Relaxed surfaces of WV3N4 (P-6m2)

Miller indices refer to the conventional cell with roughly a = 5.5 Å, c = 2.7 Å. A slab's termination, or an adsorbate's site, needn't be the most stable one. Unless it was free, the lattice is the bulk crystal's, which may come from another functional.

A (10-10) slab (12 N, 9 V and 3 W atoms), relaxed in r2SCAN with the first 8 atoms held:
24
Lattice="2.6893 0 0 0 5.5402 0 0 0 27.5397" pbc="T T F"
V 0 1.371 12.168
V 0 4.17 12.168
N 1.345 2.77 12.932
N 1.345 0 12.959
V 0 0 14.542
W 0 2.77 14.559
N 1.345 1.361 15.372
N 1.345 4.179 15.372
V 0 1.492 7.453
V 0 4.048 7.453
N 1.345 0 8.047
N 1.345 2.77 8.201
W 0 0 9.729
V 0 2.77 9.792
N 1.345 1.399 10.578
N 1.345 4.141 10.578
V 0 1.396 16.972
V 0 4.145 16.972
N 1.345 0 17.723
N 1.345 2.77 17.736
V 0 2.77 19.345
W 0 0 19.378
N 1.345 1.403 20.024
N 1.345 4.137 20.024

A (11-20) slab (16 N, 12 V and 4 W atoms), relaxed in r2SCAN:
32
Lattice="2.6893 0 0 0 9.5959 0 0 0 25.8675" pbc="T T F"
N 1.345 0.952 7.5
V 0 2.383 7.59
N 1.345 3.184 8.849
V 0 4.651 8.828
N 1.345 8.046 8.836
W 0 9.578 8.759
N 1.345 5.616 10.08
V 0 7.238 10.137
N 1.345 0.794 10.215
V 0 2.37 10.212
W 0 4.804 11.526
N 1.345 7.993 11.549
N 1.345 3.171 11.579
V 0 9.572 11.555
N 1.345 0.813 12.93
N 1.345 5.611 12.937
V 0 7.2 12.899
V 0 2.402 12.968
W 0 0.006 14.342
N 1.345 3.195 14.319
V 0 4.774 14.312
N 1.345 7.969 14.288
V 0 2.44 15.731
N 1.345 5.592 15.653
V 0 7.168 15.656
N 1.345 0.818 15.787
N 1.345 3.248 17.031
N 1.345 7.982 17.018
V 0 9.449 17.039
W 0 4.78 17.109
V 0 7.181 18.277
N 1.345 5.75 18.367

A (20-21) slab (24 N, 18 V and 6 W atoms), relaxed in r2SCAN with the first 16 atoms held:
48
Lattice="5.5402 0 0 2.7701 7.2076 0 0 0 24.016" pbc="T T F"
N 1.409 0.462 10.981
N 4.132 0.462 10.981
N 2.77 4.075 10.971
N 5.54 4.093 10.95
V 2.77 2.018 11.257
W 5.54 2.007 11.269
V 4.141 5.605 11.275
V 6.94 5.605 11.275
N 5.54 6.1 12.741
N 1.409 2.469 12.771
N 4.132 2.469 12.771
N 2.77 6.082 12.761
V 2.77 4.025 13.047
V 1.371 0.404 13.066
V 4.17 0.404 13.066
W 5.54 4.014 13.059
N 5.54 0.157 7.415
N 4.151 3.703 7.446
N 6.929 3.703 7.446
N 2.77 0.18 7.492
W 2.77 5.112 7.678
V 1.429 1.56 7.762
V 4.111 1.56 7.762
V 5.54 5.135 7.757
N 2.77 2.068 9.206
N 5.54 2.084 9.179
N 4.176 5.652 9.189
N 6.905 5.652 9.189
W 2.77 7.204 9.438
V 2.77 0.008 9.454
V 1.4 3.605 9.461
V 4.14 3.605 9.461
N 5.54 0.864 14.547
N 2.77 0.899 14.552
N 4.131 4.467 14.555
N 6.95 4.467 14.555
V 1.38 2.423 14.854
V 4.16 2.423 14.854
V 2.77 6.044 14.858
W 5.54 6.033 14.874
N 2.77 2.872 16.319
N 5.54 2.857 16.293
N 4.139 6.443 16.35
N 6.942 6.443 16.35
V 5.54 0.859 16.549
W 2.77 0.873 16.623
V 4.157 4.378 16.56
V 6.923 4.378 16.56

A (11-21) slab (24 N, 18 V and 6 W atoms), relaxed in r2SCAN with the first 16 atoms held:
48
Lattice="6.1584 0 0 -1.3176 6.0158 0 0 0 25.3791" pbc="T T F"
W 1.174 1.459 11.246
N 1.762 3.486 11.229
V 3.608 4.457 11.246
N 5.478 0.452 11.262
N 3.029 1.17 12.21
V 4.841 2.203 12.2
N -0.73 4.194 12.21
V 1.09 5.194 12.22
N 0.494 1.912 13.191
W 2.349 2.919 13.175
N 2.936 4.946 13.159
V 4.782 5.916 13.175
V 3.582 0.638 14.15
N 4.203 2.629 14.14
V -0.143 3.662 14.13
N 0.444 5.654 14.14
N 5.703 0.674 7.399
N 1.919 3.607 7.43
W 3.646 4.485 7.419
V 1.298 1.542 7.498
N 3.066 1.284 8.436
V 4.863 2.25 8.357
N -0.656 4.27 8.398
V 1.177 5.243 8.361
W 0.009 0.004 9.284
N 0.598 2.043 9.312
V 2.442 2.999 9.32
N 3.002 5.002 9.317
V 3.653 0.74 10.26
N 4.261 2.734 10.296
V -0.103 3.737 10.277
N 0.537 5.72 10.289
N 5.435 0.39 15.091
V 1.106 1.372 15.124
N 1.678 3.368 15.107
W 3.526 4.398 15.125
N 2.928 1.071 16.05
V 4.766 2.087 16.08
N -0.783 4.082 16.067
V 1.035 5.104 16.073
N 0.45 1.855 16.982
V 2.329 2.824 17.006
N 2.853 4.84 16.996
W 4.75 5.889 17.085
V 3.552 0.568 17.872
N 4.017 2.414 17.92
V -0.21 3.551 17.892
N 0.332 5.413 17.98

A (40-41) slab (40 N, 30 V and 10 W atoms), relaxed in r2SCAN with the first 32 atoms held:
80
Lattice="5.5402 0 0 2.7701 11.7788 0 0 0 24.8094" pbc="T T F"
V 1.371 1.475 10.679
V 4.17 1.475 10.679
V 2.77 7.375 10.656
W 5.54 7.368 10.672
N 5.54 11.715 10.829
N 1.409 5.809 10.867
N 4.132 5.809 10.867
N 2.77 11.704 10.854
V 1.371 3.932 11.775
V 4.17 3.932 11.775
V 2.77 9.831 11.752
W 5.54 9.824 11.767
N 2.77 2.392 11.925
N 5.54 2.381 11.95
N 4.132 8.265 11.962
N 6.949 8.265 11.962
V 5.54 0.509 12.847
W 2.77 0.502 12.863
V 4.17 6.388 12.87
V 6.911 6.388 12.87
N 2.77 4.848 13.02
N 5.54 4.837 13.045
N 4.132 10.721 13.058
N 6.949 10.721 13.058
V 5.54 2.965 13.943
W 2.77 2.958 13.958
V 4.17 8.844 13.966
V 6.911 8.844 13.966
N 2.77 7.304 14.116
N 5.54 7.293 14.141
N 1.361 1.398 14.153
N 4.179 1.398 14.153
V 1.468 5.749 7.524
V 4.073 5.749 7.524
W 2.77 11.636 7.462
N 5.54 4.362 7.594
V 5.54 11.594 7.552
N 2.77 4.364 7.689
N 4.157 10.211 7.666
N 6.923 10.211 7.666
W 5.54 2.432 8.415
V 2.77 2.471 8.503
V 4.107 8.373 8.504
V 6.973 8.373 8.504
N 1.404 0.911 8.649
N 4.136 0.911 8.649
N 2.77 6.832 8.614
N 5.54 6.858 8.564
V 2.77 4.904 9.594
W 5.54 4.914 9.562
V 4.14 10.797 9.592
V 6.941 10.797 9.592
N 1.397 3.332 9.771
N 4.143 3.332 9.771
N 2.77 9.226 9.782
N 5.54 9.253 9.757
W 2.77 5.437 15.038
V 5.54 5.444 15.022
V 4.16 11.322 15.033
V 6.921 11.322 15.033
N 1.358 3.859 15.201
N 4.182 3.859 15.201
N 5.54 9.742 15.2
N 2.77 9.762 15.203
V 1.389 1.954 16.216
V 4.151 1.954 16.216
W 2.77 7.873 16.245
V 5.54 7.892 16.188
N 2.77 0.371 16.289
N 5.54 0.409 16.283
N 4.17 6.26 16.35
N 6.911 6.26 16.35
V 1.377 4.345 17.12
V 4.163 4.345 17.12
V 5.54 10.353 17.102
W 2.77 10.406 17.164
N 2.77 3.044 17.262
N 5.54 3.036 17.256
N 4.162 8.898 17.323
N 6.918 8.898 17.323

A (30-31) slab (32 N, 24 V and 8 W atoms), relaxed in r2SCAN with the first 24 atoms held:
64
Lattice="5.5402 0 0 2.7701 9.3868 0 0 0 25.0846" pbc="T T F"
N 1.409 0.74 10.842
N 4.132 0.74 10.842
V 2.77 2.32 10.816
W 5.54 2.311 10.83
N 2.77 6.596 11.517
N 5.54 6.61 11.494
V 4.141 8.156 11.524
V 6.94 8.156 11.524
N 1.409 3.052 12.216
N 4.132 3.052 12.216
V 2.77 4.631 12.19
W 5.54 4.623 12.205
V 1.371 1.081 12.899
V 4.17 1.081 12.899
N 2.77 8.908 12.892
N 5.54 8.922 12.868
N 4.132 5.363 13.591
N 6.949 5.363 13.591
V 2.77 6.943 13.565
W 5.54 6.934 13.579
N 2.77 1.846 14.243
N 5.54 1.832 14.266
V 1.371 3.392 14.274
V 4.17 3.392 14.274
N 2.77 9.049 7.413
V 1.478 1.037 7.51
V 4.062 1.037 7.51
N 5.54 9.03 7.523
W 2.77 6.976 8.109
N 4.16 5.553 8.151
N 6.92 5.553 8.151
V 5.54 7.018 8.19
N 2.77 2.026 8.713
N 5.54 2.053 8.675
V 1.423 3.569 8.777
V 4.117 3.569 8.777
W 2.77 9.379 9.431
N 4.166 7.791 9.495
N 6.914 7.791 9.495
V 5.54 9.363 9.479
N 2.77 4.265 10.145
N 5.54 4.296 10.125
V 4.138 5.844 10.141
V 6.943 5.844 10.141
N 4.128 7.682 14.947
N 6.952 7.682 14.947
V 2.77 9.278 14.942
W 5.54 9.267 14.958
N 5.54 4.139 15.602
N 2.77 4.159 15.605
V 4.159 5.731 15.613
V 6.921 5.731 15.613
N 1.371 0.542 16.352
N 4.169 0.542 16.352
W 2.77 2.164 16.43
V 5.54 2.189 16.373
N 5.54 6.44 16.944
N 2.77 6.475 16.949
V 4.157 7.973 16.937
V 6.923 7.973 16.937
N 1.379 3.068 17.616
N 4.161 3.068 17.616
V 5.54 4.542 17.555
W 2.77 4.587 17.622
